Relaxed point defects in CuInMo2O8 (P-1)

Each is one defect in a periodic cell, named by the atoms that it adds and removes. Nearby atoms may have rearranged, and its site needn't be the most stable one. Unless it was free, the lattice is the bulk crystal's, which may come from another functional.

One O vacancy (Cu8In8Mo16O63, charge +1, atomic moments summing to 0.9 μB), loosely relaxed in r2SCAN:
95
Lattice="-4.392 -9.9342 -0.0802 -10.8824 0.0463 0.0642 -0.4089 0.0259 -14.6631" pbc="T T T"
Cu -8.157 -4.994 -14.653
O -8.601 -8.745 -14.266
O -11.776 -3.824 -14.222
O -6.717 -4.06 -14.097
Cu -0.57 -0.07 -13.707
Mo -8.059 -8.558 -12.622
Mo -5.989 -3.643 -12.559
Mo -11.326 -3.539 -12.567
O -12.311 -9.471 -12.509
O -13.875 -7.027 -12.457
O -4.355 -4.329 -12.476
O -6.414 -9.333 -12.43
Mo -13.913 -8.777 -12.371
O -5.918 -1.872 -12.397
O -7.955 -6.826 -12.261
O -9.703 -4.209 -12.302
O -11.325 -1.739 -12.262
O -9.219 -9.278 -11.527
O -12.452 -4.325 -11.475
O -6.931 -4.269 -11.214
In -3.336 -5.491 -11.024
O -14.631 -9.258 -10.869
In -6.585 -0.496 -10.94
In -8.687 -5.406 -10.82
In -1.179 -0.568 -10.676
O -5.131 -6.615 -10.563
O -10.481 -6.54 -10.568
O -2.963 -1.674 -10.522
O -8.38 -1.62 -10.462
O -11.503 -8.946 -9.606
O -13.082 -6.482 -9.483
O -3.944 -4.066 -9.524
O -6.22 -8.99 -9.447
O -5.524 -1.566 -9.385
Mo -11.468 -7.208 -9.277
O -9.27 -4.018 -9.31
Mo -6.052 -7.238 -9.209
O -7.692 -6.494 -9.228
Mo -3.926 -2.331 -9.194
O -10.987 -1.66 -9.165
Mo -9.275 -2.266 -9.104
O -10.61 -6.747 -7.775
O -5.153 -6.821 -7.743
O -3.004 -1.856 -7.731
O -8.428 -1.756 -7.635
Cu -8.892 -7.318 -7.46
Cu -12.175 -2.402 -7.371
Cu -3.59 -7.603 -7.192
O -12.714 -8.057 -7.055
Cu -6.871 -2.572 -7.085
O -5.123 -3.126 -7.022
O -7.336 -8.1 -6.864
O -10.586 -3.106 -6.781
Mo -11.819 -7.578 -5.577
Mo -4.214 -2.653 -5.547
O -10.179 -8.287 -5.432
O -4.761 -8.315 -5.354
Mo -6.431 -7.631 -5.421
O -2.568 -3.35 -5.407
O -11.761 -5.835 -5.265
O -8.024 -3.327 -5.292
Mo -9.69 -2.625 -5.336
O -6.411 -5.879 -5.187
O -4.133 -0.911 -5.246
O -9.651 -0.878 -5.085
O -12.757 -8.227 -4.245
O -5.16 -3.297 -4.221
O -7.342 -8.293 -4.067
O -10.607 -3.284 -3.988
In -9.154 -9.409 -3.913
In -12.421 -4.401 -3.834
In -14.549 -9.319 -3.721
In -6.978 -4.422 -3.743
O -3.336 -5.554 -3.614
O -6.514 -0.654 -3.544
O -8.781 -5.593 -3.358
O -1.052 -0.605 -3.289
O -9.855 -8.079 -2.349
O -4.277 -7.945 -2.335
O -5.905 -5.519 -2.263
O -7.611 -2.999 -2.299
Mo -4.24 -6.165 -2.228
O -11.473 -5.566 -2.234
O -2.09 -3.057 -2.243
Mo -7.436 -1.227 -2.157
O -9.04 -0.455 -2.159
Mo -9.82 -6.293 -2.136
O -3.706 -0.573 -2.149
Mo -2.034 -1.271 -2.008
O -3.407 -5.652 -0.78
Cu -9.3 -9.81 -0.691
O -6.55 -0.796 -0.711
Cu -12.67 -4.653 -0.626
O -9.195 -5.948 -0.538
O -1.307 -0.857 -0.47

One Cu vacancy (Cu7In8Mo16O64, charge -1), loosely relaxed in r2SCAN:
95
Lattice="-4.392 -9.9342 -0.0802 -10.8824 0.0463 0.0642 -0.4089 0.0259 -14.6631" pbc="T T T"
Cu -8.05 -4.929 -14.656
Cu -13.47 -4.92 -14.618
O -8.759 -8.946 -14.181
O -14.226 -8.904 -14.141
O -12.009 -3.955 -14.082
O -6.596 -3.966 -14.11
O -6.372 -9.181 -12.551
Mo -13.469 -8.471 -12.619
Mo -8.024 -8.508 -12.649
Mo -5.862 -3.552 -12.57
O -11.82 -9.156 -12.543
O -13.404 -6.693 -12.454
O -7.962 -6.73 -12.494
O -4.215 -4.239 -12.498
Mo -11.277 -3.518 -12.547
O -9.643 -4.227 -12.43
O -5.781 -1.776 -12.385
O -11.181 -1.739 -12.384
O -14.425 -9.127 -11.303
O -9.001 -9.149 -11.341
O -6.832 -4.217 -11.27
O -12.276 -4.135 -11.246
In -3.168 -5.362 -10.975
In -8.61 -5.405 -10.918
In -0.943 -0.379 -10.943
In -6.414 -0.336 -10.91
O -10.407 -6.51 -10.583
O -8.182 -1.508 -10.563
O -2.747 -1.495 -10.609
O -4.886 -6.496 -10.514
O -3.807 -3.877 -9.574
O -11.433 -8.865 -9.54
O -5.931 -8.948 -9.531
O -9.201 -3.917 -9.505
O -7.556 -6.511 -9.435
O -12.945 -6.333 -9.417
O -10.789 -1.49 -9.385
O -5.35 -1.429 -9.392
Mo -9.148 -2.172 -9.254
Mo -3.718 -2.141 -9.295
Mo -5.896 -7.19 -9.231
Mo -11.368 -7.111 -9.229
O -10.467 -6.554 -7.802
O -2.911 -1.747 -7.764
O -5.273 -6.828 -7.675
O -8.36 -1.737 -7.724
Cu -8.939 -7.414 -7.359
Cu -1.301 -2.47 -7.351
Cu -6.743 -2.447 -7.319
O -12.605 -8.004 -7.044
O -7.412 -8.276 -6.917
O -5.127 -3.158 -6.916
O -10.574 -3.149 -6.876
Mo -6.51 -7.721 -5.49
Mo -11.982 -7.642 -5.488
Mo -4.337 -2.725 -5.385
O -4.932 -8.499 -5.302
O -10.324 -8.322 -5.283
O -2.695 -3.407 -5.255
Mo -9.767 -2.756 -5.344
O -6.444 -5.967 -5.18
O -11.946 -5.884 -5.187
O -8.134 -3.467 -5.247
O -9.678 -1.02 -5.065
O -4.284 -0.98 -5.134
O -12.992 -8.337 -4.205
O -7.471 -8.322 -4.137
O -5.303 -3.39 -4.077
O -10.737 -3.403 -4.03
In -9.267 -9.427 -3.801
In -14.71 -9.47 -3.743
In -7.071 -4.562 -3.73
In -12.542 -4.517 -3.696
O -8.876 -5.683 -3.38
O -3.453 -5.705 -3.418
O -1.209 -0.763 -3.394
O -6.653 -0.681 -3.369
O -4.472 -8.14 -2.264
O -2.303 -3.159 -2.254
O -7.704 -3.122 -2.255
O -9.914 -8.103 -2.223
O -11.504 -5.651 -2.169
O -6.057 -5.676 -2.178
O -3.842 -0.672 -2.209
Mo -4.407 -6.361 -2.101
Mo -9.852 -6.324 -2.071
Mo -2.209 -1.38 -2.093
Mo -7.623 -1.347 -2.069
O -9.27 -0.66 -2.14
O -3.65 -5.926 -0.579
O -1.476 -0.942 -0.558
O -9.119 -5.884 -0.539
O -6.887 -0.933 -0.53
Cu -9.827 -9.902 -0.064
Cu -4.407 -9.909 -0.103

One In vacancy (Cu8In7Mo16O64, charge -3), loosely relaxed in r2SCAN:
95
Lattice="-4.392 -9.9342 -0.0802 -10.8824 0.0463 0.0642 -0.4089 0.0259 -14.6631" pbc="T T T"
O -14.26 -9.212 -14.104
Cu -8.515 -4.914 -14.13
Cu -11.398 -0.369 -14.147
O -8.905 -9.008 -14.023
O -6.936 -3.862 -14.039
Cu -6.099 -0.144 -14.034
Cu -3.028 -5.252 -13.724
O -12.249 -4.124 -13.653
O -4.364 -4.108 -12.89
O -13.325 -6.865 -12.798
Mo -13.447 -8.595 -12.674
O -11.744 -9.268 -12.589
O -6.396 -9.169 -12.594
Mo -8.052 -8.482 -12.593
Mo -5.953 -3.457 -12.644
O -7.998 -6.685 -12.514
O -9.541 -4.19 -12.485
O -11.189 -1.624 -12.484
O -5.792 -1.636 -12.467
Mo -11.235 -3.468 -12.389
O -14.44 -9.061 -11.267
O -8.962 -9.081 -11.208
O -6.758 -4.176 -11.222
In -8.538 -5.306 -10.893
O -11.894 -3.872 -10.883
In -6.372 -0.334 -10.859
In -0.941 -0.344 -10.948
O -2.712 -1.516 -10.675
O -5.103 -6.561 -10.557
O -10.39 -6.345 -10.636
O -8.196 -1.49 -10.612
O -3.875 -3.859 -9.665
O -11.508 -8.805 -9.631
O -6.028 -8.963 -9.545
O -7.647 -6.489 -9.37
O -9.116 -3.848 -9.422
Mo -3.703 -2.205 -9.372
O -5.389 -1.47 -9.361
O -10.752 -1.407 -9.361
Mo -5.97 -7.198 -9.26
Mo -11.353 -7.049 -9.326
O -12.947 -6.355 -9.263
Mo -9.111 -2.091 -9.239
Cu -3.309 -6.956 -7.981
O -10.546 -6.72 -7.766
O -2.903 -1.928 -7.785
O -8.25 -1.539 -7.783
O -5.142 -6.788 -7.696
Cu -6.562 -2.231 -7.601
Cu -8.88 -7.396 -7.517
Cu -12.104 -2.461 -7.385
O -7.316 -8.181 -7.033
O -10.436 -3.038 -6.966
O -12.932 -7.964 -6.861
O -5.188 -3.22 -6.905
Mo -6.457 -7.69 -5.552
Mo -4.29 -2.775 -5.452
O -10.388 -8.506 -5.431
Mo -11.981 -7.677 -5.426
Mo -9.697 -2.68 -5.387
O -4.874 -8.463 -5.335
O -2.68 -3.54 -5.348
O -8.088 -3.419 -5.253
O -6.414 -5.945 -5.23
O -4.185 -1.02 -5.215
O -11.784 -5.935 -5.127
O -9.606 -0.944 -5.085
O -7.48 -8.328 -4.263
O -12.901 -8.305 -4.055
O -5.235 -3.38 -4.095
O -10.729 -3.345 -4.131
In -9.266 -9.49 -3.893
In -14.685 -9.438 -3.718
In -12.498 -4.51 -3.709
In -7.016 -4.538 -3.739
O -8.801 -5.656 -3.407
O -3.362 -5.726 -3.443
O -6.625 -0.732 -3.43
O -1.167 -0.719 -3.38
O -9.952 -8.091 -2.435
O -2.313 -3.126 -2.363
O -4.476 -8.121 -2.299
O -7.715 -3.133 -2.297
O -3.837 -0.645 -2.287
O -11.426 -5.584 -2.212
O -5.988 -5.635 -2.234
O -9.247 -0.671 -2.183
Mo -9.818 -6.341 -2.138
Mo -4.355 -6.348 -2.117
Mo -7.607 -1.364 -2.109
Mo -2.22 -1.364 -2.122
O -9.11 -6.047 -0.572
O -3.635 -5.95 -0.594
O -6.867 -0.968 -0.588
O -1.574 -1.004 -0.541

One In vacancy (Cu8In7Mo16O64, charge -2, atomic moments summing to 1 μB), loosely relaxed in r2SCAN:
95
Lattice="-4.392 -9.9342 -0.0802 -10.8824 0.0463 0.0642 -0.4089 0.0259 -14.6631" pbc="T T T"
O -14.235 -9.312 -14.132
Cu -8.583 -4.868 -14.107
O -6.992 -3.827 -14.055
Cu -11.387 -0.455 -14.122
Cu -6.091 -0.116 -14.066
O -8.895 -9 -14.031
Cu -3.121 -5.305 -13.644
O -12.355 -4.201 -13.483
O -4.35 -4.002 -12.996
O -13.27 -6.9 -12.932
Mo -13.433 -8.632 -12.732
Mo -5.974 -3.425 -12.69
O -11.744 -9.286 -12.604
O -6.38 -9.173 -12.601
Mo -8.037 -8.48 -12.604
O -7.987 -6.681 -12.515
O -9.568 -4.19 -12.483
O -11.205 -1.655 -12.482
O -5.845 -1.623 -12.491
Mo -11.26 -3.489 -12.307
O -14.434 -9.051 -11.33
O -6.735 -4.178 -11.277
O -8.949 -9.085 -11.223
In -8.517 -5.321 -10.883
In -0.944 -0.335 -10.934
O -11.817 -3.825 -10.753
In -6.358 -0.32 -10.842
O -10.387 -6.33 -10.659
O -2.698 -1.529 -10.698
O -5.126 -6.564 -10.57
O -8.179 -1.464 -10.609
O -3.855 -3.879 -9.693
O -11.491 -8.783 -9.633
O -6.023 -8.963 -9.535
O -7.65 -6.491 -9.353
O -9.077 -3.836 -9.449
Mo -3.688 -2.226 -9.393
O -5.374 -1.491 -9.386
O -10.726 -1.382 -9.372
Mo -5.971 -7.196 -9.254
Mo -11.34 -7.026 -9.334
O -12.937 -6.335 -9.284
Mo -9.089 -2.081 -9.238
Cu -3.29 -6.915 -7.992
O -10.533 -6.686 -7.782
O -2.896 -1.946 -7.806
O -8.216 -1.543 -7.786
O -5.12 -6.773 -7.711
Cu -6.53 -2.246 -7.618
Cu -8.887 -7.383 -7.464
Cu -12.096 -2.466 -7.405
O -7.299 -8.16 -7.04
O -10.415 -3.027 -7.01
O -12.926 -7.929 -6.866
O -5.173 -3.235 -6.895
O -10.388 -8.502 -5.455
Mo -6.458 -7.683 -5.544
Mo -11.982 -7.676 -5.42
Mo -4.283 -2.791 -5.441
Mo -9.697 -2.673 -5.418
O -4.873 -8.449 -5.323
O -2.681 -3.573 -5.339
O -8.087 -3.405 -5.268
O -6.411 -5.936 -5.235
O -4.17 -1.036 -5.202
O -11.784 -5.943 -5.087
O -9.618 -0.936 -5.12
O -7.49 -8.323 -4.264
O -10.734 -3.335 -4.165
O -12.905 -8.321 -4.061
O -5.228 -3.395 -4.082
In -9.273 -9.487 -3.912
In -7.019 -4.527 -3.762
In -14.684 -9.45 -3.736
In -12.488 -4.5 -3.697
O -8.8 -5.644 -3.407
O -6.627 -0.733 -3.44
O -1.175 -0.705 -3.363
O -3.331 -5.722 -3.273
O -9.979 -8.069 -2.468
O -2.331 -3.107 -2.371
O -4.484 -8.132 -2.288
O -7.697 -3.137 -2.294
O -3.845 -0.623 -2.283
O -6.003 -5.67 -2.249
O -11.404 -5.542 -2.184
O -9.252 -0.69 -2.202
Mo -9.812 -6.33 -2.14
Mo -7.604 -1.366 -2.117
Mo -2.235 -1.35 -2.115
Mo -4.391 -6.377 -2.033
O -9.089 -6.065 -0.572
O -6.876 -0.959 -0.591
O -1.593 -1.016 -0.524
O -3.802 -6.038 -0.423

One interstitial O atom (Cu8In8Mo16O65, charge -2), loosely relaxed in r2SCAN:
97
Lattice="-4.392 -9.9342 -0.0802 -10.8824 0.0463 0.0642 -0.4089 0.0259 -14.6631" pbc="T T T"
Cu -15.585 -9.76 -14.593
Cu -6.175 0.036 -14.16
O -8.948 -8.932 -14.084
O -6.443 -3.842 -14.094
Cu -13.653 -5.339 -14.029
O -14.167 -8.862 -13.896
O -12.132 -4.204 -13.912
O -11.755 -9.379 -12.739
O -6.434 -9.236 -12.656
Mo -8.066 -8.503 -12.632
Mo -11.31 -3.59 -12.495
Mo -5.76 -3.474 -12.515
O -11.289 -1.8 -12.484
Mo -13.317 -8.501 -12.381
O -13.316 -6.655 -12.419
O -7.967 -6.728 -12.424
O -9.643 -4.225 -12.409
O -4.118 -4.221 -12.396
O -5.707 -1.72 -12.275
O -14.534 -9.177 -11.282
O -8.964 -9.143 -11.271
O -6.789 -4.165 -11.271
O -12.201 -4.144 -11.085
In -1.003 -0.426 -11.05
In -3.071 -5.417 -10.869
In -8.561 -5.315 -10.905
In -6.44 -0.135 -10.676
O -4.895 -6.504 -10.574
O -2.784 -1.572 -10.644
O -12.181 -8.425 -10.499
O -8.171 -1.433 -10.492
O -10.282 -6.343 -10.262
O -6.097 -8.928 -9.692
O -7.479 -6.397 -9.409
O -3.725 -3.958 -9.439
O -9.097 -3.83 -9.449
O -5.392 -1.618 -9.402
O -10.819 -1.459 -9.425
Mo -5.91 -7.208 -9.315
Mo -3.712 -2.201 -9.291
Mo -11.328 -7.257 -9.182
O -13.012 -6.371 -9.2
Mo -9.154 -2.09 -9.203
O -10.467 -8.964 -8.866
Cu -14.216 -7.092 -7.883
Cu -9.013 -8.685 -7.771
O -2.903 -1.656 -7.798
O -5.194 -6.983 -7.699
O -8.349 -1.579 -7.688
O -10.951 -6.842 -7.51
Cu -1.253 -2.333 -7.458
Cu -6.623 -2.167 -7.495
O -10.511 -3.005 -7.019
O -7.455 -8.295 -6.921
O -5.109 -3.042 -6.932
O -13.074 -8.126 -6.766
Mo -6.539 -7.706 -5.529
Mo -11.938 -7.644 -5.514
Mo -9.7 -2.623 -5.472
O -10.356 -8.515 -5.402
Mo -4.278 -2.705 -5.405
O -4.92 -8.413 -5.311
O -6.488 -5.935 -5.328
O -2.672 -3.47 -5.319
O -8.086 -3.357 -5.33
O -11.854 -5.908 -5.096
O -4.149 -0.972 -5.094
O -9.613 -0.894 -5.143
O -10.696 -3.289 -4.191
O -12.808 -8.266 -4.078
O -7.481 -8.26 -4.148
O -5.264 -3.388 -4.116
In -14.602 -9.364 -3.785
In -9.266 -9.418 -3.8
In -7.053 -4.527 -3.849
In -12.452 -4.451 -3.693
O -8.855 -5.639 -3.544
O -1.122 -0.641 -3.459
O -6.582 -0.734 -3.373
O -3.344 -5.616 -3.299
O -4.428 -8.08 -2.308
O -9.919 -8.003 -2.328
O -6.054 -5.631 -2.261
O -7.727 -3.171 -2.309
O -2.196 -3.022 -2.339
Mo -9.749 -6.238 -2.157
O -11.355 -5.476 -2.151
O -9.226 -0.641 -2.193
O -3.732 -0.556 -2.227
Mo -4.402 -6.312 -2.082
Mo -7.607 -1.391 -2.102
Mo -2.098 -1.253 -2.14
O -8.862 -5.817 -0.699
O -6.876 -1.056 -0.56
O -1.322 -0.824 -0.623
O -3.803 -5.949 -0.483
Cu -7.391 -4.824 -0.212

One interstitial Cu atom (Cu9In8Mo16O64, charge +1), loosely relaxed in r2SCAN:
97
Lattice="-4.392 -9.9342 -0.0802 -10.8824 0.0463 0.0642 -0.4089 0.0259 -14.6631" pbc="T T T"
O -8.68 -8.875 -14.282
O -14.154 -8.946 -14.177
Cu -2.877 -5.125 -14.201
O -6.526 -3.918 -14.203
O -12.195 -4.063 -13.95
Mo -7.993 -8.5 -12.724
Mo -5.812 -3.564 -12.651
O -6.352 -9.194 -12.619
Mo -13.478 -8.459 -12.64
O -4.166 -4.306 -12.579
O -11.822 -9.085 -12.457
O -13.472 -6.654 -12.531
O -7.914 -6.73 -12.506
Mo -11.357 -3.58 -12.498
O -9.709 -4.271 -12.443
O -11.245 -1.801 -12.382
O -5.678 -1.801 -12.444
O -8.983 -9.165 -11.426
O -6.829 -4.191 -11.357
O -14.461 -9.109 -11.338
O -12.268 -4.198 -11.112
In -8.587 -5.371 -11.027
In -3.189 -5.39 -10.979
In -6.339 -0.385 -11.004
In -0.972 -0.382 -11.022
O -8.144 -1.531 -10.662
O -10.388 -6.569 -10.59
O -4.982 -6.5 -10.612
O -2.734 -1.539 -10.589
O -6.019 -8.906 -9.627
O -3.84 -3.942 -9.574
O -11.35 -8.968 -9.508
O -13.01 -6.577 -9.503
O -9.259 -3.94 -9.48
O -7.592 -6.433 -9.441
O -5.341 -1.466 -9.411
O -10.74 -1.419 -9.441
Mo -11.371 -7.226 -9.31
Mo -5.958 -7.17 -9.318
Mo -3.718 -2.197 -9.299
Mo -9.125 -2.125 -9.344
Cu -10.181 -4.772 -7.899
O -5.135 -6.772 -7.794
O -10.55 -6.617 -7.772
O -2.917 -1.828 -7.758
O -8.351 -1.696 -7.815
Cu -3.519 -7.483 -7.371
Cu -8.927 -7.366 -7.367
Cu -6.723 -2.377 -7.399
Cu -1.364 -2.615 -7.248
O -7.323 -8.122 -6.997
O -12.715 -8.044 -6.996
O -5.175 -3.145 -6.865
O -10.574 -3.233 -6.833
Mo -6.531 -7.678 -5.462
Mo -11.983 -7.651 -5.415
Mo -4.327 -2.761 -5.358
O -4.894 -8.372 -5.318
O -10.345 -8.344 -5.29
O -2.688 -3.488 -5.299
Mo -9.797 -2.698 -5.27
O -6.487 -5.93 -5.187
O -11.921 -5.904 -5.133
O -8.152 -3.342 -5.147
O -9.776 -0.951 -5.11
O -4.221 -1.02 -5.071
O -7.511 -8.339 -4.171
O -12.979 -8.33 -4.146
O -5.28 -3.425 -4.044
O -10.768 -3.332 -3.969
In -9.302 -9.477 -3.783
In -14.768 -9.445 -3.708
In -7.09 -4.532 -3.686
In -12.583 -4.513 -3.621
O -8.903 -5.675 -3.471
O -6.7 -0.724 -3.447
O -1.296 -0.702 -3.435
O -3.457 -5.724 -3.31
O -2.375 -3.094 -2.294
O -4.547 -8.17 -2.236
O -9.913 -8.109 -2.247
O -11.48 -5.637 -2.183
O -7.698 -3.128 -2.17
O -9.297 -0.66 -2.157
Mo -9.836 -6.314 -2.12
O -6.136 -5.683 -2.148
Mo -7.636 -1.334 -2.085
Mo -2.248 -1.33 -2.096
O -3.902 -0.602 -2.102
Mo -4.483 -6.388 -2.042
O -9.042 -5.842 -0.635
O -1.427 -0.936 -0.603
O -6.829 -0.826 -0.62
O -3.825 -6.016 -0.479
Cu -9.639 -9.84 -0.434
Cu -7.511 -4.894 -0.269
Cu -15.214 -9.866 -0.146

One interstitial In atom (Cu8In9Mo16O64, charge +3), loosely relaxed in r2SCAN:
97
Lattice="-4.392 -9.9342 -0.0802 -10.8824 0.0463 0.0642 -0.4089 0.0259 -14.6631" pbc="T T T"
O -8.66 -8.88 -14.254
O -14.028 -8.978 -14.16
O -6.536 -3.968 -14.179
Cu -2.995 -5.067 -14.119
O -12.36 -3.983 -13.719
Mo -7.959 -8.557 -12.695
O -6.34 -9.291 -12.598
Mo -13.466 -8.44 -12.605
Mo -5.863 -3.567 -12.628
O -13.503 -6.625 -12.533
O -9.778 -4.432 -12.494
O -4.204 -4.305 -12.5
O -5.741 -1.808 -12.489
O -7.846 -6.794 -12.421
O -11.818 -9.022 -12.304
Mo -11.352 -3.641 -12.342
O -11.132 -1.906 -12.101
O -8.937 -9.252 -11.409
O -14.505 -9.063 -11.336
O -6.913 -4.15 -11.339
In -3.263 -5.475 -10.951
In -8.612 -5.42 -11.013
In -6.31 -0.417 -10.98
O -12.221 -4.325 -10.889
In -0.983 -0.343 -10.924
O -8.162 -1.484 -10.663
O -10.381 -6.721 -10.622
O -5.079 -6.492 -10.543
O -2.658 -1.618 -10.433
O -6.138 -8.861 -9.584
O -13 -6.738 -9.575
O -9.544 -3.872 -9.623
O -5.349 -1.653 -9.484
O -11.18 -9.089 -9.353
O -3.725 -4.052 -9.444
Mo -9.137 -2.082 -9.351
Mo -11.34 -7.346 -9.303
O -7.646 -6.312 -9.329
O -10.693 -1.257 -9.278
Mo -6.036 -7.139 -9.225
Mo -3.724 -2.287 -9.217
In -11.514 -4.299 -8.656
O -10.62 -6.312 -7.939
O -8.292 -1.856 -7.835
O -5.099 -6.797 -7.749
O -3.079 -1.85 -7.609
Cu -8.972 -7.012 -7.494
Cu -14.312 -7.404 -7.366
Cu -6.813 -2.662 -7.186
O -12.594 -7.975 -7.093
O -7.413 -7.874 -7.052
Cu -1.564 -2.689 -6.98
O -5.189 -3.351 -6.762
O -10.638 -3.098 -6.751
O -4.906 -8.5 -5.49
Mo -6.489 -7.665 -5.536
Mo -11.973 -7.555 -5.46
O -10.314 -8.164 -5.279
O -8.093 -3.491 -5.288
Mo -4.345 -2.763 -5.324
O -11.992 -5.807 -5.195
O -2.63 -3.361 -5.212
Mo -9.718 -2.759 -5.238
O -4.364 -1.005 -5.177
O -6.298 -5.97 -5.069
O -9.565 -1.03 -4.986
O -7.464 -8.38 -4.272
O -13.001 -8.266 -4.237
O -5.246 -3.378 -3.954
In -9.285 -9.438 -3.876
O -10.663 -3.399 -3.926
In -14.753 -9.426 -3.821
In -7.051 -4.533 -3.695
In -12.537 -4.494 -3.577
O -8.834 -5.724 -3.464
O -1.247 -0.746 -3.535
O -6.734 -0.618 -3.514
O -3.471 -5.647 -3.277
O -4.553 -8.14 -2.344
O -7.744 -3.037 -2.314
O -9.819 -8.163 -2.235
O -11.441 -5.717 -2.223
O -2.261 -3.079 -2.221
O -3.849 -0.597 -2.167
Mo -9.784 -6.361 -2.128
O -6.147 -5.637 -2.051
Mo -7.63 -1.259 -2.148
Mo -2.17 -1.306 -2.148
O -9.299 -0.513 -2.085
Mo -4.481 -6.375 -2.045
Cu -9.444 -9.862 -0.683
O -6.714 -0.83 -0.729
O -1.287 -0.808 -0.725
O -9.001 -5.869 -0.646
O -3.773 -6.102 -0.485
Cu -10.474 0.028 -0.481
Cu -7.326 -5.098 -0.397

One interstitial In atom (Cu8In9Mo16O64, charge +1), loosely relaxed in r2SCAN:
97
Lattice="-4.392 -9.9342 -0.0802 -10.8824 0.0463 0.0642 -0.4089 0.0259 -14.6631" pbc="T T T"
Cu -0.599 -0.061 -14.28
O -11.852 -3.938 -14.183
O -6.439 -3.902 -14.229
Cu -6.068 -0.041 -14.214
O -8.89 -9.007 -14.099
O -14.346 -8.909 -14.035
Mo -8.036 -8.513 -12.656
Mo -5.754 -3.481 -12.684
O -11.806 -9.252 -12.622
O -6.369 -9.205 -12.624
Mo -13.454 -8.513 -12.582
O -7.945 -6.733 -12.558
O -4.11 -4.146 -12.558
Mo -11.223 -3.428 -12.645
O -11.235 -1.626 -12.557
O -5.701 -1.686 -12.503
O -13.294 -6.75 -12.376
O -9.56 -4.032 -12.444
O -6.74 -4.162 -11.397
O -8.958 -9.097 -11.272
O -12.215 -4.077 -11.343
O -14.371 -9.159 -11.222
In -8.53 -5.309 -11.09
In -3.085 -5.295 -11.083
In -0.934 -0.385 -11.01
In -6.346 -0.349 -10.954
O -4.901 -6.446 -10.805
O -10.382 -6.373 -10.69
O -8.098 -1.549 -10.628
O -2.736 -1.475 -10.576
O -11.446 -8.793 -9.675
O -5.875 -8.855 -9.63
O -7.52 -6.451 -9.557
O -3.734 -3.907 -9.575
O -10.756 -1.626 -9.568
Mo -5.854 -7.08 -9.479
O -9.049 -3.974 -9.489
Mo -11.319 -7.055 -9.379
O -12.973 -6.328 -9.379
Mo -9.083 -2.222 -9.35
O -5.352 -1.474 -9.417
Mo -3.708 -2.164 -9.293
O -5.035 -6.619 -7.98
O -10.468 -6.704 -7.867
O -8.429 -1.656 -7.783
O -2.919 -1.747 -7.752
Cu -14.205 -7.223 -7.703
Cu -8.828 -7.361 -7.485
Cu -6.774 -2.336 -7.394
Cu -12.129 -2.308 -7.257
In -15.178 -9.76 -7.202
O -12.729 -8.042 -6.957
O -7.253 -8.078 -6.94
O -10.562 -3.157 -6.851
O -5.18 -3.088 -6.925
Mo -11.977 -7.727 -5.372
Mo -4.339 -2.729 -5.401
O -4.957 -8.56 -5.272
O -10.386 -8.496 -5.254
Mo -6.563 -7.73 -5.349
O -2.697 -3.449 -5.297
Mo -9.783 -2.745 -5.316
O -8.131 -3.388 -5.196
O -11.839 -5.994 -5.054
O -6.391 -5.997 -5.082
O -4.265 -0.995 -5.082
O -9.81 -0.947 -5.145
O -13.015 -8.41 -4.131
O -7.58 -8.378 -4.089
O -5.3 -3.408 -4.102
O -10.763 -3.385 -4.021
In -9.345 -9.551 -3.667
In -12.571 -4.519 -3.693
In -7.083 -4.53 -3.695
In -14.766 -9.526 -3.572
O -8.895 -5.682 -3.479
O -3.471 -5.736 -3.502
O -1.264 -0.79 -3.287
O -6.706 -0.779 -3.245
O -9.97 -8.061 -2.269
O -4.518 -8.1 -2.255
O -2.312 -3.253 -2.173
Mo -9.837 -6.289 -2.115
Mo -4.393 -6.322 -2.121
O -11.495 -5.561 -2.1
O -6.046 -5.596 -2.113
O -7.722 -3.233 -2.122
O -9.344 -0.795 -2.102
O -3.896 -0.767 -2.126
Mo -2.263 -1.457 -1.996
Mo -7.689 -1.445 -1.948
O -8.964 -5.851 -0.667
O -3.52 -5.87 -0.679
O -1.57 -1.04 -0.456
Cu -12.809 -4.89 -0.407
Cu -7.376 -4.922 -0.404
O -7.028 -1.016 -0.4
